Relaxed surfaces of LiY2I3 (I4/mmm)

Miller indices refer to the conventional cell with roughly a = 4.0 Å, c = 21.3 Å. A slab's termination, or an adsorbate's site, needn't be the most stable one. Unless it was free, the lattice is the bulk crystal's, which may come from another functional.

A (001) slab (3 I, 1 Li and 2 Y atoms), relaxed in r2SCAN+rVV10 with the first 2 atoms held:
6
Lattice="3.9744 0 0 0 3.9744 0 0 0 23.9438" pbc="T T F"
Y 0 0 11.478
I 1.987 1.987 13.087
I 0 0 7.623
Y 1.987 1.987 9.271
Li 1.987 1.987 16.242
I 0 0 16.367
